Relaxed structures from a DFT study of these cases:
- (2,4-dimethylpentadienyl)(ethylcyclopentadienyl)ruthenium adsorbed on a full inhibitor layer of acetic acid (bound by AcOH + NH2* → C2H3O2* + NH3; 4.3 per nm²) on amorphous Si3N4 with 4.3 NH2 and 4.3 NH per nm²
- the reaction N-H* + Ru(EtCp)(dmpd) → N-Ru(EtCp)* + Hdmpd (Ru(EtCp)(dmpd) = (2,4-dimethylpentadienyl)(ethylcyclopentadienyl)ruthenium) at a full inhibitor layer of acetic acid (bound by AcOH + NH2* → C2H3O2* + NH3; 4.3 per nm²) on amorphous Si3N4 with 4.3 NH2 and 4.3 NH per nm²
- the reaction N-H* + Ru(EtCp)(dmpd) → N-Ru(dmpd)* + EtCpH (Ru(EtCp)(dmpd) = (2,4-dimethylpentadienyl)(ethylcyclopentadienyl)ruthenium) at a full inhibitor layer of acetic acid (bound by AcOH + NH2* → C2H3O2* + NH3; 4.3 per nm²) on amorphous Si3N4 with 4.3 NH2 and 4.3 NH per nm²
- the reaction [C2H3O2]* + Ru(EtCp)(dmpd) → dmpd* + [C2H3O2]Ru(EtCp) (Ru(EtCp)(dmpd) = (2,4-dimethylpentadienyl)(ethylcyclopentadienyl)ruthenium) at a full inhibitor layer of acetic acid (bound by AcOH + NH2* → C2H3O2* + NH3; 4.3 per nm²) on amorphous Si3N4 with 4.3 NH2 and 4.3 NH per nm²
- (2,4-dimethylpentadienyl)(ethylcyclopentadienyl)ruthenium adsorbed on a full inhibitor layer of acetic acid (bound by AcOH + NH2* → C2H3O2* + NH3; 4.3 per nm²), less one molecule per cell, on amorphous Si3N4 with 4.3 NH2 and 4.3 NH per nm²
- the reaction N-H* + Ru(EtCp)(dmpd) → N-Ru(dmpd)* + EtCpH (Ru(EtCp)(dmpd) = (2,4-dimethylpentadienyl)(ethylcyclopentadienyl)ruthenium) at a full inhibitor layer of acetic acid (bound by AcOH + NH2* → C2H3O2* + NH3; 4.3 per nm²), less one molecule per cell, on amorphous Si3N4 with 4.3 NH2 and 4.3 NH per nm²
- the reaction N-H* + Ru(EtCp)(dmpd) → N-Ru(EtCp)* + Hdmpd (Ru(EtCp)(dmpd) = (2,4-dimethylpentadienyl)(ethylcyclopentadienyl)ruthenium) at a full inhibitor layer of acetic acid (bound by AcOH + NH2* → C2H3O2* + NH3; 4.3 per nm²), less one molecule per cell, on amorphous Si3N4 with 4.3 NH2 and 4.3 NH per nm²
- the reaction [C2H3O2]* + Ru(EtCp)(dmpd) → dmpd* + [C2H3O2]Ru(EtCp) (Ru(EtCp)(dmpd) = (2,4-dimethylpentadienyl)(ethylcyclopentadienyl)ruthenium) at a full inhibitor layer of acetic acid (bound by AcOH + NH2* → C2H3O2* + NH3; 4.3 per nm²), less one molecule per cell, on amorphous Si3N4 with 4.3 NH2 and 4.3 NH per nm²

They can include metastable forms and reference structures, such as a clean host or a free molecule. Learned potentials proposed many of the starting structures, and made any amorphous part.

A slab (C10H33N41O10Si31), relaxed in r2SCAN+rVV10 with the first 39 atoms held:
125
Lattice="10.7284 0 0 0.5929 10.8538 0 0 0 25" pbc="T T F"
H 2.188 4.547 6
H 5.754 2.33 6.18
H 10.494 4.261 6.169
H 3.997 7.335 6.398
H 6.981 8.052 6.418
H 3.483 2.948 6.589
H 6.258 10.457 6.727
H 5.228 4.859 6.786
Si 1.007 4.577 6.898
H 1.956 8.568 7.009
H 10.335 1.802 7.179
N 3.734 6.919 7.282
Si 5.192 1.868 7.478
N 3.711 2.662 7.536
N 8.811 6.255 7.483
H 2.967 10.382 7.474
N 5.474 0.144 7.553
H 8.732 0.884 7.606
H 11.187 8.916 7.608
N 0.959 6.191 7.706
Si 7.428 7.49 7.714
N 8.138 0.096 7.828
Si 4.791 5.75 7.882
Si 2.231 7.385 7.867
N 10.335 8.554 8.019
N 1.193 3.546 8.275
Si 10.277 6.88 8.401
N 3.258 10.443 8.433
Si 10.619 2.415 8.501
N 6.178 6.616 8.522
Si 6.697 0.455 8.707
N 6.376 2.136 8.839
Si 2.889 3.427 8.774
Si 9.291 9.658 8.783
Si 8.696 4.95 8.914
N 7.897 8.588 8.904
N 9.094 3.269 8.985
N 3.942 4.813 9.137
N 2.371 7.853 9.543
Si 2.26 0.793 9.617
N 0.537 1.145 9.575
Si 3.483 9.26 9.637
Si 7.494 3.037 9.836
N 9.794 5.963 9.791
N 7.269 4.743 9.88
N 3.082 2.262 9.987
N 4.977 8.625 10.015
Si 6.632 8.919 10.033
Si 6.421 6.201 10.215
N 7.099 10.531 10.344
N 9.638 10.513 10.316
Si 3.933 5.09 10.829
N 3.418 10.561 10.81
Si 10.522 0.246 10.896
Si 1.965 7.065 11.097
N 7.049 7.59 11.087
N 5.014 6.286 11.243
N 2.298 5.332 11.268
N 7.774 2.499 11.475
Si 10.028 5.749 11.454
Si 8.418 10.3 11.515
Si 3.661 2.452 11.602
N 4.655 3.793 11.636
Si 4.702 7.939 11.639
N 0.973 9.663 11.589
N 0.386 7.05 11.743
N 10.503 4.098 11.81
N 3.033 7.988 12.135
N 4.738 1.263 12.174
N 10.466 1.343 12.292
Si 9.42 2.753 12.269
Si 1.433 4.227 12.314
Si 4.371 10.707 12.265
Si 10.651 8.557 12.44
N 8.978 8.843 12.374
Si 6.435 1.718 12.497
N 2.205 2.694 12.538
N 8.71 5.998 12.518
Si 7.946 7.493 12.508
H 4.895 4.101 12.575
N 5.24 9.279 12.609
Si 2.139 9.346 12.844
N 7.282 0.301 12.866
Si 1.285 1.385 13.201
N 2.919 10.829 13.312
H 8.714 5.468 13.384
H 5.814 9.244 13.437
H 7.749 0.227 13.764
O 6.296 2.739 13.825
O 9.1 3.164 13.854
O 1.299 4.93 13.85
O 6.985 7.611 13.874
N 0.901 8.687 13.887
O 3.502 5.175 14.191
C 2.354 5.34 14.561
H 0.639 9.284 14.667
O 0.971 1.827 14.773
C 5.701 2.312 14.972
C 9.014 2.527 15.041
C 6.913 6.875 15.001
O 5.284 1.189 15.118
O 8.637 1.389 15.169
O 7.712 6.013 15.278
H 4.828 6.969 15.27
H 1.608 7.042 15.512
H 4.826 4.096 15.67
C 1.963 6.05 15.814
C 5.726 7.257 15.824
C 1.129 1.045 15.876
C 5.609 3.401 15.99
H 10.41 3.823 15.951
H 6.533 3.975 16.03
H 5.697 8.338 15.969
O 1.242 10.802 15.974
C 9.423 3.417 16.17
H 8.745 4.268 16.232
H 1.131 5.55 16.308
H 2.814 6.146 16.483
H 3.019 1.641 16.552
H 5.748 6.741 16.781
C 1.985 1.705 16.908
H 1.736 2.762 17.007
H 5.362 2.979 16.96
H 9.425 2.856 17.102
H 1.898 1.19 17.86

A slab (C24H53N41O10RuSi31), relaxed in r2SCAN+rVV10 with the first 39 atoms held:
160
Lattice="10.7284 0 0 0.5929 10.8538 0 0 0 30" pbc="T T F"
H 2.188 4.547 6
H 5.754 2.33 6.18
H 10.494 4.261 6.169
H 3.997 7.335 6.398
H 6.981 8.052 6.417
H 3.483 2.948 6.589
H 6.258 10.457 6.727
H 5.228 4.859 6.786
Si 1.007 4.577 6.898
H 1.956 8.568 7.009
H 10.335 1.802 7.178
N 3.734 6.919 7.282
Si 5.192 1.868 7.478
N 3.711 2.662 7.536
N 8.811 6.255 7.483
H 2.967 10.382 7.474
N 5.474 0.144 7.553
H 8.732 0.884 7.606
H 11.187 8.916 7.608
N 0.959 6.191 7.706
Si 7.428 7.49 7.714
N 8.138 0.096 7.828
Si 4.791 5.75 7.882
Si 2.231 7.385 7.867
N 10.335 8.554 8.019
N 1.193 3.546 8.275
Si 10.277 6.88 8.401
N 3.258 10.443 8.433
Si 10.619 2.415 8.501
N 6.178 6.616 8.522
Si 6.697 0.455 8.707
N 6.376 2.136 8.839
Si 2.889 3.427 8.774
Si 9.291 9.658 8.783
Si 8.696 4.95 8.914
N 7.897 8.588 8.904
N 9.094 3.269 8.985
N 3.942 4.813 9.137
N 2.371 7.853 9.543
Si 2.256 0.795 9.613
N 0.535 1.14 9.575
Si 3.471 9.263 9.639
Si 7.487 3.038 9.835
N 9.803 5.964 9.794
N 7.273 4.747 9.888
N 3.089 2.257 9.98
N 4.969 8.635 10.002
Si 6.623 8.926 10.017
Si 6.414 6.204 10.21
N 7.11 10.529 10.345
N 9.653 10.492 10.31
Si 3.938 5.087 10.831
N 3.397 10.565 10.815
Si 10.529 0.229 10.903
Si 1.965 7.081 11.117
N 7.024 7.604 11.076
N 5.009 6.293 11.243
N 2.306 5.341 11.274
N 7.766 2.485 11.465
Si 10.043 5.751 11.462
Si 8.439 10.275 11.504
Si 3.683 2.446 11.589
N 4.687 3.781 11.605
Si 4.708 7.953 11.632
N 0.959 9.653 11.637
N 10.523 4.101 11.811
N 0.391 7.044 11.79
N 4.741 1.249 12.184
N 3.038 8.006 12.151
N 10.46 1.347 12.274
Si 9.421 2.752 12.25
Si 1.451 4.225 12.307
Si 4.345 10.708 12.271
N 8.974 8.818 12.371
Si 6.448 1.69 12.502
N 2.222 2.683 12.52
H 4.942 4.083 12.544
N 8.729 6.009 12.524
Si 7.938 7.483 12.482
Si 10.653 8.554 12.519
N 5.205 9.284 12.637
N 7.331 0.291 12.852
Si 2.112 9.347 12.906
Si 1.267 1.399 13.18
H 8.439 5.296 13.182
H 5.991 9.363 13.262
N 2.905 10.846 13.329
H 7.673 0.1 13.784
O 9.03 3.248 13.775
O 6.966 7.642 13.829
O 6.287 2.638 13.879
O 1.418 4.848 13.9
O 3.658 4.922 14.034
N 0.853 8.792 13.967
O 6.598 5.534 14.501
C 6.297 6.702 14.526
C 2.569 5.001 14.566
H 4.36 7.537 14.633
O 0.745 1.873 14.684
C 5.876 2.054 15.033
C 8.879 2.814 15.042
O 5.615 0.875 15.112
H 3.333 2.523 15.184
O 8.585 1.682 15.325
H 10.769 6.366 15.304
C 5.183 7.3 15.315
H 8.747 8.357 15.446
H 3.069 0.839 15.498
H 5.202 3.897 15.842
H 10.033 4.404 15.819
H 8.3 4.698 15.76
H 8.386 6.684 15.799
H 5.507 8.238 15.767
H 10.377 0.202 15.876
C 2.841 1.834 15.875
C 1.383 2.111 15.856
C 9.059 3.95 15.992
C 2.408 5.281 16.021
C 10.476 7.114 16.035
Ru 1.11 8.663 15.965
H 4.835 6.595 16.061
C 9.015 7.525 16.106
C 5.774 3.026 16.163
H 2.407 6.37 16.155
H 6.765 3.386 16.421
H 1.482 4.882 16.421
H 9.654 10.048 16.383
H 3.262 4.879 16.565
H 2.985 10.028 16.599
C 10.717 10.245 16.57
O 0.764 2.548 16.79
H 3.225 1.97 16.881
H 5.338 2.537 17.027
H 8.984 3.624 17.024
H 3.648 8.375 17.044
C 2.821 9.075 17.112
C 11.005 7.192 17.364
H 6.976 8.948 17.373
H 6.519 6.411 17.6
C 8.799 7.865 17.557
H 1.032 6.529 17.757
H 9.53 1.805 17.921
C 10.929 10.691 17.977
C 7.482 8.303 18.1
C 9.937 7.678 18.242
C 2.022 9.049 18.261
H 8.374 0.568 18.373
C 6.593 7.1 18.444
C 9.414 0.889 18.499
H 5.584 7.415 18.72
C 1.169 10.14 18.72
H 2.905 7.169 18.879
H 7.633 8.906 19
H 7.021 6.545 19.28
H 10.056 7.876 19.298
C 2.35 8.008 19.301
H 9.601 1.105 19.552
H 1.47 7.621 19.816
H 1.269 10.423 19.767
H 2.987 8.475 20.062

A slab (C22H52N42O8RuSi31), relaxed in r2SCAN+rVV10 with the first 39 atoms held:
156
Lattice="10.7284 0 0 0.5929 10.8538 0 0 0 30" pbc="T T F"
H 2.188 4.547 6
H 5.754 2.33 6.18
H 10.494 4.261 6.169
H 3.997 7.335 6.398
H 6.981 8.052 6.418
H 3.483 2.948 6.589
H 6.258 10.457 6.727
H 5.228 4.859 6.786
Si 1.007 4.577 6.898
H 1.956 8.568 7.009
H 10.335 1.802 7.178
N 3.734 6.919 7.282
Si 5.192 1.868 7.478
N 3.711 2.662 7.536
N 8.811 6.255 7.483
H 2.967 10.382 7.474
N 5.474 0.144 7.553
H 8.732 0.884 7.606
H 11.187 8.916 7.608
N 0.959 6.191 7.706
Si 7.428 7.49 7.714
N 8.138 0.096 7.828
Si 4.791 5.75 7.882
Si 2.231 7.385 7.867
N 10.335 8.554 8.019
N 1.193 3.546 8.275
Si 10.277 6.88 8.401
N 3.258 10.443 8.433
Si 10.619 2.415 8.501
N 6.178 6.616 8.522
Si 6.697 0.455 8.707
N 6.376 2.136 8.839
Si 2.889 3.427 8.774
Si 9.291 9.658 8.783
Si 8.696 4.95 8.914
N 7.897 8.588 8.904
N 9.094 3.269 8.985
N 3.942 4.813 9.137
N 2.371 7.853 9.543
Si 2.256 0.794 9.615
N 0.535 1.139 9.567
Si 3.482 9.26 9.635
Si 7.492 3.033 9.837
N 9.802 5.959 9.785
N 7.271 4.741 9.884
N 3.076 2.264 9.993
N 4.978 8.641 10.028
Si 6.638 8.918 10.036
Si 6.423 6.199 10.213
N 7.108 10.529 10.344
N 9.645 10.508 10.32
Si 3.935 5.093 10.828
N 3.407 10.559 10.809
Si 10.519 0.267 10.907
Si 1.963 7.073 11.106
N 7.048 7.586 11.079
N 5.011 6.292 11.237
N 2.307 5.344 11.28
Si 10.034 5.747 11.448
N 7.758 2.465 11.464
Si 8.427 10.31 11.517
Si 3.666 2.455 11.605
N 4.66 3.798 11.636
Si 4.702 7.942 11.641
N 0.953 9.684 11.629
N 11.106 7.058 11.743
N 10.529 4.105 11.799
N 4.744 1.257 12.161
N 3.032 7.996 12.151
N 10.478 1.366 12.279
Si 9.413 2.785 12.31
Si 1.443 4.231 12.313
Si 4.372 10.708 12.252
Si 10.635 8.563 12.442
N 8.951 8.84 12.389
Si 6.442 1.711 12.482
N 8.716 5.996 12.501
Si 7.932 7.474 12.506
N 2.228 2.702 12.564
H 4.895 4.108 12.576
N 5.268 9.286 12.605
N 7.383 0.365 12.886
Si 2.134 9.363 12.852
Si 1.276 1.395 13.199
H 8.627 5.313 13.255
N 2.933 10.841 13.311
H 5.6 9.173 13.553
O 6.245 2.703 13.841
O 6.912 7.501 13.845
H 7.899 10.72 13.762
N 8.999 3.326 13.878
O 1.297 4.942 13.851
N 0.861 8.798 13.886
O 3.495 5.117 14.24
H 8.325 2.814 14.425
H 9.802 3.548 14.457
C 2.344 5.299 14.594
H 0.945 8.118 14.627
O 0.785 1.828 14.716
C 5.682 2.188 14.959
H 9.72 0.054 15.098
O 5.374 1.02 15.053
C 7.114 6.952 15.065
H 5.096 6.356 15.349
O 8.186 6.535 15.429
H 3.068 0.707 15.711
H 4.755 3.947 15.663
H 8.448 9.118 15.836
C 8.977 0.202 15.866
C 1.394 2.014 15.917
C 1.972 5.942 15.893
C 5.854 6.951 15.869
H 5.469 7.971 15.944
C 5.49 3.221 16.018
H 0.898 6.085 15.981
H 2.505 6.891 15.989
H 6.426 3.76 16.182
C 8.567 10.107 16.257
C 2.238 0.882 16.397
H 2.218 10.831 16.415
O 1.182 3.031 16.528
C 8.797 1.363 16.67
H 9.421 2.245 16.655
H 2.3 5.291 16.705
H 5.15 2.753 16.938
H 6.04 6.55 16.862
H 0.519 8.26 16.939
H 5.709 10.227 17.161
C 7.761 10.685 17.29
H 2.608 1.108 17.394
C 7.69 1.139 17.543
H 9.272 7.112 17.625
C 0.567 8.884 17.828
C 6.527 10.075 17.877
H 6.675 8.994 17.959
Ru 9.87 10.486 17.966
H 1.577 9.167 18.099
H 7.319 1.839 18.276
C 9.453 7.339 18.677
C 10.317 8.562 18.822
H 1.7 10.779 18.959
C 0.183 0.463 19.117
H 0.31 1.543 19.125
H 9.954 6.47 19.116
H 5.301 0.86 19.152
H 8.489 7.459 19.176
C 6.124 10.649 19.227
H 5.236 10.149 19.615
C 10.031 9.469 19.887
H 6.93 10.533 19.954
C 10.503 10.813 20
H 9.199 9.197 20.532
H 9.188 1.89 20.592
C 9.223 0.871 20.981
H 8.206 0.547 21.204
H 9.784 0.901 21.92

A slab (C22H52N42O8RuSi31), relaxed in r2SCAN+rVV10 with the first 39 atoms held:
156
Lattice="10.7284 0 0 0.5929 10.8538 0 0 0 30" pbc="T T F"
H 2.188 4.547 6
H 5.754 2.33 6.18
H 10.494 4.261 6.169
H 3.997 7.335 6.398
H 6.981 8.052 6.418
H 3.483 2.948 6.589
H 6.258 10.457 6.727
H 5.228 4.859 6.786
Si 1.007 4.577 6.898
H 1.956 8.568 7.009
H 10.335 1.802 7.178
N 3.734 6.919 7.282
Si 5.192 1.868 7.478
N 3.711 2.662 7.536
N 8.811 6.255 7.483
H 2.967 10.382 7.474
N 5.474 0.144 7.553
H 8.732 0.884 7.606
H 11.187 8.916 7.608
N 0.959 6.191 7.706
Si 7.428 7.49 7.714
N 8.138 0.096 7.828
Si 4.791 5.75 7.882
Si 2.231 7.385 7.867
N 10.335 8.554 8.019
N 1.193 3.546 8.275
Si 10.277 6.88 8.401
N 3.258 10.443 8.433
Si 10.619 2.415 8.501
N 6.178 6.616 8.522
Si 6.697 0.455 8.707
N 6.376 2.136 8.839
Si 2.889 3.427 8.774
Si 9.291 9.658 8.783
Si 8.696 4.95 8.914
N 7.897 8.588 8.904
N 9.094 3.269 8.985
N 3.942 4.813 9.137
N 2.371 7.853 9.543
Si 2.256 0.795 9.615
N 0.535 1.14 9.567
Si 3.481 9.261 9.635
Si 7.492 3.033 9.837
N 9.801 5.959 9.784
N 7.271 4.741 9.885
N 3.078 2.264 9.993
N 4.978 8.641 10.029
Si 6.638 8.917 10.036
Si 6.423 6.2 10.213
N 7.107 10.529 10.344
N 9.645 10.509 10.319
Si 3.935 5.092 10.828
N 3.407 10.559 10.809
Si 10.518 0.268 10.906
Si 1.964 7.072 11.106
N 7.048 7.586 11.079
N 5.011 6.292 11.237
N 2.307 5.343 11.278
Si 10.033 5.748 11.448
N 7.758 2.464 11.463
Si 8.427 10.312 11.516
Si 3.666 2.455 11.606
N 4.661 3.796 11.634
Si 4.702 7.942 11.641
N 0.953 9.685 11.628
N 11.106 7.059 11.74
N 10.527 4.106 11.798
N 4.742 1.258 12.169
N 3.031 7.994 12.152
N 10.476 1.366 12.278
Si 9.412 2.786 12.309
Si 1.442 4.231 12.311
Si 4.369 10.708 12.255
Si 10.633 8.563 12.438
N 8.95 8.841 12.386
Si 6.443 1.712 12.484
N 8.719 6 12.507
Si 7.93 7.476 12.508
N 2.225 2.701 12.561
H 4.896 4.105 12.575
N 5.267 9.286 12.606
N 7.386 0.367 12.886
Si 2.131 9.362 12.852
Si 1.273 1.396 13.199
H 8.62 5.308 13.251
N 2.929 10.841 13.314
H 5.59 9.171 13.556
O 6.251 2.709 13.839
O 1.299 4.95 13.847
O 6.904 7.501 13.838
H 7.889 10.716 13.758
N 9 3.331 13.877
N 0.859 8.792 13.883
O 3.499 5.074 14.235
H 8.345 2.803 14.433
H 9.806 3.564 14.446
C 2.353 5.293 14.585
H 0.943 8.099 14.612
O 0.778 1.837 14.712
C 5.729 2.183 14.972
O 5.447 1.01 15.073
C 7.084 6.958 15.065
H 10.269 10.801 15.105
H 5.047 6.38 15.245
O 8.157 6.579 15.466
H 3.176 0.906 15.698
H 4.788 3.924 15.701
C 5.798 6.922 15.826
C 8.971 0.161 15.894
C 1.409 2.088 15.891
C 2.001 5.972 15.871
H 2.548 6.915 15.938
C 5.546 3.212 16.037
H 0.93 6.132 15.968
H 5.432 7.944 15.963
H 8.39 9.117 16.013
H 6.475 3.77 16.176
H 1.785 0.068 16.372
C 2.325 1.017 16.373
C 8.566 10.116 16.388
O 1.157 3.107 16.483
H 9.537 2.221 16.554
C 8.892 1.361 16.652
H 2.33 5.339 16.696
H 5.943 6.456 16.796
H 0.97 8.62 16.85
H 5.242 2.736 16.965
H 2.669 1.26 17.376
H 9.828 7.161 17.441
H 5.795 10.317 17.385
C 7.849 10.766 17.447
C 7.842 1.206 17.611
C 0.908 9.173 17.784
H 7.123 8.173 17.965
Ru 9.992 10.547 18.013
H 1.86 9.582 18.101
C 6.607 10.276 18.122
H 7.525 1.949 18.329
C 10.064 7.302 18.497
C 10.711 8.639 18.733
C 6.715 8.869 18.699
H 10.749 6.5 18.79
H 5.74 0.126 18.914
H 5.739 8.497 19.019
H 1.159 0.274 19.07
H 9.142 7.183 19.067
C 0.164 0.656 19.248
H 0.128 1.739 19.329
H 7.387 8.863 19.558
C 10.292 9.413 19.857
C 10.558 10.802 20.071
H 9.518 8.972 20.479
H 8.998 1.714 20.808
C 9.133 0.671 21.096
H 8.149 0.214 21.223
H 9.638 0.664 22.067

A slab (C22H52N42O8RuSi31), relaxed in r2SCAN+rVV10 with the first 39 atoms held:
156
Lattice="10.7284 0 0 0.5929 10.8538 0 0 0 30" pbc="T T F"
H 2.188 4.547 6
H 5.754 2.33 6.18
H 10.494 4.261 6.169
H 3.997 7.335 6.398
H 6.981 8.052 6.418
H 3.483 2.948 6.589
H 6.258 10.457 6.727
H 5.228 4.859 6.786
Si 1.007 4.577 6.898
H 1.956 8.568 7.009
H 10.335 1.802 7.178
N 3.734 6.919 7.282
Si 5.192 1.868 7.478
N 3.711 2.662 7.536
N 8.811 6.255 7.483
H 2.967 10.382 7.474
N 5.474 0.144 7.553
H 8.732 0.884 7.606
H 11.187 8.916 7.608
N 0.959 6.191 7.706
Si 7.428 7.49 7.714
N 8.138 0.096 7.828
Si 4.791 5.75 7.882
Si 2.231 7.385 7.867
N 10.335 8.554 8.019
N 1.193 3.546 8.275
Si 10.277 6.88 8.401
N 3.258 10.443 8.433
Si 10.619 2.415 8.501
N 6.178 6.616 8.522
Si 6.697 0.455 8.707
N 6.376 2.136 8.839
Si 2.889 3.427 8.774
Si 9.291 9.658 8.783
Si 8.696 4.95 8.914
N 7.897 8.588 8.904
N 9.094 3.269 8.985
N 3.942 4.813 9.137
N 2.371 7.853 9.543
Si 2.255 0.795 9.614
N 0.535 1.139 9.567
Si 3.481 9.261 9.635
Si 7.492 3.034 9.837
N 9.803 5.959 9.784
N 7.27 4.741 9.883
N 3.075 2.265 9.993
N 4.978 8.642 10.03
Si 6.638 8.917 10.036
Si 6.423 6.199 10.213
N 7.108 10.528 10.344
N 9.645 10.508 10.321
Si 3.933 5.095 10.828
N 3.407 10.559 10.808
Si 10.519 0.266 10.907
Si 1.962 7.074 11.107
N 7.049 7.586 11.078
N 5.011 6.293 11.236
N 2.306 5.345 11.28
Si 10.035 5.747 11.448
N 7.758 2.466 11.464
Si 8.427 10.309 11.517
Si 3.666 2.456 11.604
N 4.658 3.8 11.637
Si 4.7 7.941 11.641
N 0.954 9.683 11.628
N 11.105 7.059 11.747
N 10.529 4.104 11.799
N 4.746 1.257 12.153
N 3.031 7.997 12.151
Si 4.374 10.708 12.249
N 10.48 1.366 12.279
Si 9.414 2.784 12.308
Si 1.443 4.231 12.315
Si 10.634 8.564 12.446
N 8.95 8.839 12.39
Si 6.442 1.711 12.482
N 8.714 5.993 12.497
Si 7.932 7.473 12.504
N 2.23 2.702 12.566
H 4.895 4.111 12.577
N 5.271 9.284 12.605
N 7.385 0.366 12.885
Si 2.134 9.364 12.852
Si 1.279 1.394 13.199
H 8.624 5.306 13.247
N 2.937 10.842 13.308
H 5.582 9.17 13.56
O 6.239 2.697 13.845
O 6.909 7.483 13.842
H 7.906 10.723 13.762
N 8.999 3.32 13.88
O 1.291 4.939 13.852
N 0.861 8.807 13.888
O 3.483 5.168 14.249
H 8.337 2.792 14.428
H 9.805 3.54 14.455
C 2.326 5.324 14.597
H 0.936 8.147 14.647
O 0.793 1.817 14.721
C 5.647 2.177 14.947
O 5.334 1.01 15.027
H 9.694 0.089 15.129
C 7.189 7.009 15.077
H 5.2 6.337 15.426
O 8.303 6.703 15.425
H 4.712 3.938 15.641
H 3.035 0.606 15.699
C 8.956 0.254 15.898
C 1.413 1.971 15.922
C 1.928 5.954 15.895
H 0.857 6.138 15.941
C 5.957 6.949 15.923
H 8.37 9.205 15.863
C 5.432 3.203 16.009
H 2.495 6.874 16.043
H 5.542 7.956 16.019
H 6.367 3.732 16.206
C 8.513 10.191 16.282
C 2.216 0.806 16.392
H 2.163 10.778 16.407
O 1.236 2.988 16.544
C 8.803 1.419 16.705
H 9.454 2.282 16.697
H 2.186 5.263 16.699
H 5.063 2.728 16.914
H 6.194 6.555 16.908
H 10.946 8.12 17.04
H 5.653 10.388 17.182
C 7.716 10.793 17.308
H 2.598 1.011 17.388
C 7.683 1.229 17.565
H 8.922 7.195 17.825
C 11.081 8.781 17.892
C 6.469 10.212 17.895
H 6.59 9.127 17.97
Ru 9.816 10.519 17.992
H 1.392 8.986 18.119
H 7.332 1.937 18.302
C 9.127 7.466 18.863
C 10.108 8.605 18.927
H 1.688 10.608 18.921
H 0.466 1.451 19.019
C 0.234 0.39 19.07
H 5.294 1.004 19.189
C 6.086 10.786 19.252
H 9.546 6.581 19.353
H 8.185 7.71 19.358
H 5.185 10.308 19.639
C 9.937 0.027 19.993
C 9.936 9.582 19.955
H 6.892 10.64 19.975
H 9.429 2.045 20.504
H 9.099 9.418 20.63
C 9.355 1.046 20.935
H 8.307 0.844 21.167
H 9.916 1.055 21.875

A slab (C8H32N42O8Si31), relaxed in r2SCAN+rVV10 with the first 39 atoms held:
121
Lattice="10.7284 0 0 0.5929 10.8538 0 0 0 25" pbc="T T F"
H 2.188 4.547 6
H 5.754 2.33 6.18
H 10.494 4.261 6.169
H 3.997 7.335 6.398
H 6.981 8.052 6.418
H 3.483 2.948 6.589
H 6.258 10.457 6.727
H 5.228 4.859 6.786
Si 1.007 4.577 6.898
H 1.956 8.568 7.009
H 10.335 1.802 7.179
N 3.734 6.919 7.282
Si 5.192 1.868 7.478
N 3.711 2.662 7.536
N 8.811 6.255 7.483
H 2.967 10.382 7.474
N 5.474 0.144 7.553
H 8.732 0.884 7.606
H 11.187 8.916 7.608
N 0.959 6.191 7.706
Si 7.428 7.49 7.714
N 8.138 0.096 7.828
Si 4.791 5.75 7.882
Si 2.231 7.385 7.867
N 10.335 8.554 8.019
N 1.193 3.546 8.275
Si 10.277 6.88 8.401
N 3.258 10.443 8.433
Si 10.619 2.415 8.501
N 6.178 6.616 8.522
Si 6.697 0.455 8.707
N 6.376 2.136 8.839
Si 2.889 3.427 8.774
Si 9.291 9.658 8.783
Si 8.696 4.95 8.914
N 7.897 8.588 8.904
N 9.094 3.269 8.985
N 3.942 4.813 9.137
N 2.371 7.853 9.543
Si 2.257 0.795 9.614
N 0.536 1.14 9.564
Si 3.48 9.261 9.635
Si 7.493 3.033 9.837
N 9.801 5.959 9.784
N 7.27 4.74 9.884
N 3.075 2.266 9.995
N 4.978 8.643 10.027
Si 6.637 8.918 10.035
Si 6.422 6.199 10.214
N 7.106 10.53 10.343
N 9.645 10.517 10.317
Si 3.933 5.092 10.828
N 3.405 10.56 10.809
Si 10.519 0.271 10.904
Si 1.963 7.073 11.107
N 7.042 7.588 11.082
N 5.01 6.291 11.235
N 2.306 5.344 11.279
Si 10.033 5.75 11.448
N 7.757 2.466 11.465
Si 8.428 10.316 11.513
Si 3.662 2.456 11.61
N 4.658 3.797 11.639
Si 4.704 7.941 11.638
N 0.954 9.688 11.625
N 11.105 7.062 11.74
N 10.53 4.109 11.807
N 3.033 7.996 12.148
N 4.74 1.257 12.172
N 10.477 1.372 12.272
Si 9.413 2.788 12.312
Si 1.445 4.235 12.321
Si 4.368 10.706 12.252
Si 10.634 8.568 12.439
N 8.951 8.845 12.377
Si 6.44 1.715 12.482
N 8.711 5.999 12.496
Si 7.931 7.481 12.507
N 2.227 2.703 12.572
H 4.888 4.111 12.579
N 5.268 9.285 12.606
Si 2.132 9.362 12.85
N 7.388 0.372 12.89
Si 1.27 1.393 13.198
H 8.64 5.33 13.264
N 2.931 10.841 13.312
H 5.568 9.158 13.563
H 7.835 10.684 13.729
O 6.238 2.716 13.836
N 9.001 3.319 13.885
O 1.309 4.957 13.853
O 6.926 7.518 13.854
N 0.862 8.794 13.883
O 3.506 5.155 14.246
H 8.295 2.833 14.412
H 9.798 3.519 14.479
C 2.352 5.337 14.59
H 0.944 8.096 14.607
O 0.778 1.813 14.717
C 5.719 2.206 14.976
O 5.46 1.03 15.107
C 7.198 7.035 15.093
O 8.288 6.647 15.424
H 5.166 6.52 15.459
H 4.797 3.981 15.661
H 3.066 0.632 15.84
C 1.424 1.973 15.902
C 1.972 6.003 15.876
H 0.904 6.203 15.932
C 5.528 3.254 16.022
H 2.555 6.919 15.991
C 5.974 7.063 15.956
H 5.646 8.099 16.078
H 6.466 3.794 16.176
H 2.134 10.724 16.251
C 2.143 0.765 16.411
O 1.354 3.025 16.482
H 2.235 5.33 16.693
H 5.19 2.801 16.95
H 6.189 6.632 16.929
H 2.381 0.902 17.462
